Relaxed structures: monolayer GaTe on Pd(110)

The learned potential PET-MAD placed the sheet on the contact. DFT then relaxed the sheet and the contact's outer planes.

The sheet on a slab of the contact (Ga18Pd72Te18), relaxed in r2SCAN+rVV10:
108
Lattice="-2.0319 10.5582 0 -12.1915 0 0 0 0 27.9931" pbc="T T F"
Pd -6.096 0 7.042
Pd -2.201 0.88 7.042
Pd -10.498 1.76 7.042
Pd -6.604 2.639 7.042
Pd -2.709 3.519 7.042
Pd -11.006 4.399 7.042
Pd -7.112 5.279 7.042
Pd -3.217 6.159 7.042
Pd -11.514 7.039 7.042
Pd -7.62 7.919 7.042
Pd -3.725 8.799 7.042
Pd -12.022 9.678 7.042
Pd 0 0 8.271
Pd -8.297 0.88 8.271
Pd -4.402 1.76 8.271
Pd -0.508 2.639 8.271
Pd -8.805 3.519 8.271
Pd -4.91 4.399 8.271
Pd -1.016 5.279 8.271
Pd -9.313 6.159 8.271
Pd -5.418 7.039 8.271
Pd -1.524 7.919 8.271
Pd -9.821 8.799 8.271
Pd -5.926 9.678 8.271
Pd -6.096 0 9.704
Pd -2.201 0.88 9.704
Pd -10.498 1.76 9.704
Pd -6.604 2.639 9.704
Pd -2.709 3.519 9.704
Pd -11.006 4.399 9.704
Pd -7.112 5.279 9.704
Pd -3.217 6.159 9.704
Pd -11.514 7.039 9.704
Pd -7.62 7.919 9.704
Pd -3.725 8.799 9.704
Pd -12.022 9.678 9.704
Pd 0 0 11.052
Pd -8.297 0.88 11.052
Pd -4.402 1.76 11.052
Pd -0.508 2.639 11.052
Pd -8.805 3.519 11.052
Pd -4.91 4.399 11.052
Pd -1.016 5.279 11.052
Pd -9.313 6.159 11.052
Pd -5.418 7.039 11.052
Pd -1.524 7.919 11.052
Pd -9.821 8.799 11.052
Pd -5.926 9.678 11.052
Pd -6.604 2.627 12.436
Pd -2.712 3.502 12.447
Pd -11.017 4.397 12.441
Pd -7.122 5.285 12.437
Pd -3.206 6.147 12.435
Pd -11.496 7.035 12.44
Pd -7.615 7.929 12.447
Pd -3.735 8.809 12.439
Pd -12.031 9.681 12.445
Pd -2.21 0.874 12.482
Pd -10.489 1.755 12.452
Pd -8.129 10.553 12.468
Pd -8.798 3.536 13.692
Pd -4.907 4.394 13.704
Pd -5.413 7.037 13.695
Pd -1.536 7.892 13.688
Pd -0.518 2.622 13.766
Pd -13.19 5.276 13.797
Pd -9.306 6.163 13.813
Pd -9.829 8.805 13.75
Pd -14.199 10.546 13.843
Pd -8.322 0.874 13.87
Pd -4.46 1.744 13.862
Pd -5.9 9.685 13.883
Te -6.163 0.422 15.602
Te -2.075 0.415 15.634
Te -10.253 0.435 15.768
Te -12.267 4.002 15.947
Te -10.211 7.474 15.959
Te -8.206 3.981 16.104
Te -4.146 3.962 16.085
Te -6.145 7.549 16.063
Te -2.109 7.496 16.113
Ga -4.136 1.474 17.113
Ga -8.143 1.517 17.157
Ga -12.298 1.579 17.171
Ga -12.232 8.74 17.218
Ga -8.249 8.779 17.197
Ga -4.134 8.827 17.25
Ga -2.068 5.117 17.296
Ga -10.256 5.152 17.31
Ga -6.149 5.196 17.315
Ga -12.274 1.644 19.647
Ga -8.181 1.605 19.627
Ga -4.136 1.604 19.602
Ga -10.274 5.159 19.742
Ga -6.198 5.168 19.733
Ga -2.119 5.151 19.725
Ga -12.23 8.707 19.658
Ga -8.192 8.717 19.651
Ga -4.118 8.735 19.684
Te -10.228 0.483 20.923
Te -6.156 0.477 20.944
Te -4.159 3.949 20.921
Te -8.223 3.954 20.936
Te -10.214 7.53 20.937
Te -6.16 7.541 20.922
Te -2.086 7.529 20.911
Te -2.11 0.5 20.959
Te -12.291 3.969 20.986

The sheet on a slab of the contact (Ga18Pd84Te18), relaxed in r2SCAN+rVV10:
120
Lattice="-2.0319 10.5582 0 -12.1915 0 0 0 0 29.3743" pbc="T T F"
Pd 0 0 7.058
Pd -8.297 0.88 7.058
Pd -4.402 1.76 7.058
Pd -0.508 2.639 7.058
Pd -8.805 3.519 7.058
Pd -4.91 4.399 7.058
Pd -1.016 5.279 7.058
Pd -9.313 6.159 7.058
Pd -5.418 7.039 7.058
Pd -1.524 7.919 7.058
Pd -9.821 8.799 7.058
Pd -5.926 9.678 7.058
Pd -6.096 0 8.294
Pd -2.201 0.88 8.294
Pd -10.498 1.76 8.294
Pd -6.604 2.639 8.294
Pd -2.709 3.519 8.294
Pd -11.006 4.399 8.294
Pd -7.112 5.279 8.294
Pd -3.217 6.159 8.294
Pd -11.514 7.039 8.294
Pd -7.62 7.919 8.294
Pd -3.725 8.799 8.294
Pd -12.022 9.678 8.294
Pd 0 0 9.713
Pd -8.297 0.88 9.713
Pd -4.402 1.76 9.713
Pd -0.508 2.639 9.713
Pd -8.805 3.519 9.713
Pd -4.91 4.399 9.713
Pd -1.016 5.279 9.713
Pd -9.313 6.159 9.713
Pd -5.418 7.039 9.713
Pd -1.524 7.919 9.713
Pd -9.821 8.799 9.713
Pd -5.926 9.678 9.713
Pd -6.096 0 11.078
Pd -2.201 0.88 11.078
Pd -10.498 1.76 11.078
Pd -6.604 2.639 11.078
Pd -2.709 3.519 11.078
Pd -11.006 4.399 11.078
Pd -7.112 5.279 11.078
Pd -3.217 6.159 11.078
Pd -11.514 7.039 11.078
Pd -7.62 7.919 11.078
Pd -3.725 8.799 11.078
Pd -12.022 9.678 11.078
Pd 0 0 12.438
Pd -8.297 0.88 12.438
Pd -4.402 1.76 12.438
Pd -0.508 2.639 12.438
Pd -8.805 3.519 12.438
Pd -4.91 4.399 12.438
Pd -1.016 5.279 12.438
Pd -9.313 6.159 12.438
Pd -5.418 7.039 12.438
Pd -1.524 7.919 12.438
Pd -9.821 8.799 12.438
Pd -5.926 9.678 12.438
Pd -6.097 -0.001 13.847
Pd -10.489 1.757 13.833
Pd -6.606 2.631 13.818
Pd -2.717 3.505 13.826
Pd -11.021 4.401 13.819
Pd -7.122 5.288 13.82
Pd -3.207 6.147 13.819
Pd -11.493 7.035 13.82
Pd -7.613 7.928 13.824
Pd -3.733 8.807 13.819
Pd -12.027 9.681 13.826
Pd -2.211 0.873 13.859
Pd -8.813 3.535 15.079
Pd -4.922 4.4 15.097
Pd -5.401 7.041 15.085
Pd -1.522 7.897 15.075
Pd -9.819 8.82 15.138
Pd -0.525 2.612 15.157
Pd -13.199 5.278 15.19
Pd -9.298 6.162 15.212
Pd -14.202 10.536 15.233
Pd -8.32 0.89 15.279
Pd -4.445 1.758 15.261
Pd -5.912 9.684 15.285
Te -6.144 0.402 16.931
Te -2.078 0.423 16.98
Te -10.266 0.435 17.131
Te -12.249 4.01 17.31
Te -10.228 7.48 17.324
Te -6.158 7.561 17.437
Te -8.184 3.996 17.472
Te -4.126 3.959 17.458
Te -2.131 7.495 17.486
Ga -8.126 1.515 18.479
Ga -4.14 1.468 18.471
Ga -12.308 1.588 18.525
Ga -12.252 8.739 18.58
Ga -8.268 8.782 18.561
Ga -4.148 8.846 18.614
Ga -2.05 5.117 18.664
Ga -10.239 5.159 18.672
Ga -6.124 5.205 18.679
Ga -12.282 1.641 21.004
Ga -8.179 1.593 20.957
Ga -4.138 1.596 20.964
Ga -12.236 8.696 21.02
Ga -8.199 8.711 21.016
Ga -4.123 8.734 21.05
Ga -2.117 5.143 21.094
Ga -10.276 5.156 21.105
Ga -6.192 5.165 21.096
Te -10.227 0.481 22.265
Te -6.164 0.474 22.301
Te -2.112 0.498 22.326
Te -8.221 3.94 22.277
Te -4.158 3.941 22.285
Te -10.22 7.524 22.304
Te -6.166 7.537 22.287
Te -2.092 7.523 22.276
Te -12.287 3.963 22.351
